Relaxed structures: Pm-3m LaPd3(110) on Fd-3m LiGa(110)

1 cell of LaPd3(110) on 1 of LiGa(110), with [001] along [1-10]; the film is strained by +3.8% and +3.8% in the plane and −2.6% along its normal. The learned potential PET-MAD placed the film on the substrate, for up to three pairs of terminations. DFT then relaxed up to 6 Å on each side of the interface, with the rest of the substrate held and the rest of the film rigid, and the same atoms of each slab alone.

The interface (12 Ga, 4 La, 12 Li and 12 Pd atoms), relaxed in r2SCAN+rVV10:
40
Lattice="4.341 0 0 0 6.1391 0 0 0 35.84" pbc="T T F"
Li 2.163 2.951 6.506
Li 4.335 4.726 6.523
Ga 2.168 0.076 6.774
Ga 4.339 1.467 6.772
Li 2.171 1.565 8.948
Ga 4.338 3.091 8.898
Ga 2.167 4.584 8.892
Li 4.339 6.113 8.948
Ga 0 1.542 11.117
Li 2.171 3.078 11.106
Li 4.34 4.599 11.107
Ga 2.171 6.133 11.117
Ga 4.34 3.074 13.255
Li 4.34 6.108 13.295
Li 2.169 1.538 13.357
Ga 2.17 4.57 13.353
Ga 4.34 1.551 15.392
Li 4.34 4.486 15.469
Ga 2.17 6.123 15.549
Li 2.17 2.969 15.724
Li 4.34 0.017 17.376
Ga 4.34 2.916 17.692
Ga 2.169 4.586 17.841
Li 2.17 1.265 18.061
Pd 4.34 4.774 19.388
Pd 4.34 1.304 19.577
Pd 2.169 6.034 20.696
La 2.169 3.013 20.765
Pd 4.34 4.569 22.219
Pd 4.34 1.545 22.301
Pd 2.17 3.05 23.647
La 2.17 6.106 23.628
Pd 0 1.5 25.087
Pd 4.339 4.576 25.09
La 2.165 3.041 26.484
Pd 2.174 6.112 26.588
Pd 0 1.436 28.048
Pd 0.003 4.648 28.046
Pd 2.169 3.039 29.197
La 2.176 6.123 29.38

The strained slab of Pm-3m LaPd3(110) alone (4 La and 12 Pd atoms), relaxed in r2SCAN+rVV10:
16
Lattice="4.341 0 0 0 6.1391 0 0 0 23.04" pbc="T T F"
Pd 0.006 1.32 6.634
Pd 0.006 4.688 6.637
La 2.174 3.002 7.63
Pd 2.176 6.072 7.802
Pd 0.003 1.537 9.302
Pd 0.003 4.46 9.304
Pd 2.174 2.997 10.646
La 2.173 6.067 10.626
Pd 0.003 1.456 12.097
Pd 0.001 4.532 12.099
La 2.168 2.997 13.493
Pd 2.177 6.068 13.597
Pd 0.003 1.393 15.057
Pd 0.006 4.605 15.055
Pd 2.172 2.996 16.207
La 2.179 6.079 16.389

The interface (12 Ga, 4 La, 12 Li and 12 Pd atoms), relaxed in r2SCAN+rVV10:
40
Lattice="4.341 0 0 0 6.1391 0 0 0 38.4" pbc="T T F"
Li 2.163 2.951 7.466
Li 4.335 4.726 7.483
Ga 2.168 0.076 7.734
Ga 4.339 1.467 7.732
Li 2.171 1.565 9.908
Ga 4.338 3.091 9.858
Ga 2.167 4.584 9.853
Li 4.339 6.113 9.908
Ga 0 1.542 12.077
Li 2.171 3.078 12.066
Li 4.34 4.599 12.067
Ga 2.171 6.133 12.077
Ga 4.339 3.1 14.247
Li 2.168 1.57 14.325
Ga 2.168 4.573 14.296
Li 4.339 6.104 14.259
Ga 4.338 1.543 16.352
Ga 2.168 0.059 16.464
Li 4.338 4.616 16.524
Li 2.167 2.842 16.829
Ga 4.337 3.065 18.636
Ga 2.167 4.687 18.556
Li 4.336 0.363 18.694
Li 2.166 2.66 20.092
Pd 2.166 0.265 20.298
Pd 4.336 1.8 21.191
La 4.337 4.76 21.434
Pd 2.167 3.147 22.835
Pd 2.168 0.039 22.98
La 4.338 1.642 24.281
Pd 4.338 4.684 24.293
Pd 2.167 0.106 25.736
Pd 2.168 3.179 25.735
Pd 0.001 1.607 27.216
La 4.338 4.719 27.15
Pd 2.169 3.041 28.482
Pd 2.169 0.191 28.691
Pd 4.338 4.968 29.888
La 0 1.818 30.159
Pd 2.167 3.921 30.982

The strained slab of Pm-3m LaPd3(110) alone (4 La and 12 Pd atoms), relaxed in r2SCAN+rVV10:
16
Lattice="4.341 0 0 0 6.1391 0 0 0 24" pbc="T T F"
Pd 2.167 0.797 6.772
La 4.34 4.86 7.571
Pd 4.338 1.878 7.84
Pd 2.168 3.244 9.048
Pd 2.169 6.09 9.248
Pd 4.339 4.665 10.495
La 4.339 1.635 10.586
Pd 2.167 0.1 12
Pd 2.169 3.173 11.999
La 4.338 4.713 13.414
Pd 0.002 1.601 13.48
Pd 2.17 3.035 14.746
Pd 2.17 0.185 14.955
Pd 4.339 4.962 16.152
La 0 1.812 16.423
Pd 2.168 3.915 17.246

The interface (12 Ga, 4 La, 12 Li and 12 Pd atoms), relaxed in r2SCAN+rVV10:
40
Lattice="4.341 0 0 0 6.1391 0 0 0 38.4" pbc="T T F"
Li 2.163 2.951 7.521
Li 4.335 4.726 7.538
Ga 2.168 0.076 7.789
Ga 4.339 1.467 7.787
Ga 4.338 3.091 9.912
Ga 2.167 4.584 9.907
Li 2.171 1.565 9.963
Li 4.339 6.113 9.963
Ga 0 1.542 12.132
Li 2.171 3.078 12.121
Li 4.34 4.599 12.122
Ga 2.171 6.133 12.132
Li 2.17 1.575 14.315
Ga 2.17 4.575 14.298
Ga 4.34 3.092 14.366
Li 4.34 6.132 14.379
Ga 2.17 6.128 16.397
Ga 0 1.494 16.57
Li 2.17 3.086 16.591
Li 0 4.769 16.779
Li 2.17 1.257 18.603
Ga 0 3.048 18.738
Ga 2.17 4.661 18.699
Li 0 5.896 19.94
Pd 2.17 5.866 21.104
La 2.173 2.838 21.268
Pd 0.001 1.237 22.571
Pd 0.001 4.391 22.609
Pd 2.172 2.831 24.047
La 2.172 5.905 24.113
Pd 0.001 1.344 25.443
Pd 0.002 4.327 25.455
Pd 2.174 5.906 26.921
La 2.171 2.835 26.99
Pd 0.003 1.209 28.253
Pd 0.004 4.462 28.255
Pd 2.179 2.843 29.815
La 2.177 5.913 29.959
Pd 0.008 1.44 30.929
Pd 0.01 4.242 30.931

The strained slab of Pm-3m LaPd3(110) alone (4 La and 12 Pd atoms), relaxed in r2SCAN+rVV10:
16
Lattice="4.341 0 0 0 6.1391 0 0 0 23.04" pbc="T T F"
La 2.173 2.847 6.7
Pd 2.17 5.91 6.83
Pd 0 1.343 7.968
Pd 0 4.341 7.969
Pd 2.17 2.841 9.458
La 2.171 5.911 9.57
Pd 0 1.347 10.883
Pd 0 4.333 10.884
La 2.17 2.838 12.432
Pd 2.172 5.909 12.363
Pd 0.001 1.212 13.696
Pd 0.002 4.465 13.697
Pd 2.177 2.846 15.257
La 2.175 5.916 15.401
Pd 0.006 1.443 16.371
Pd 0.008 4.245 16.373
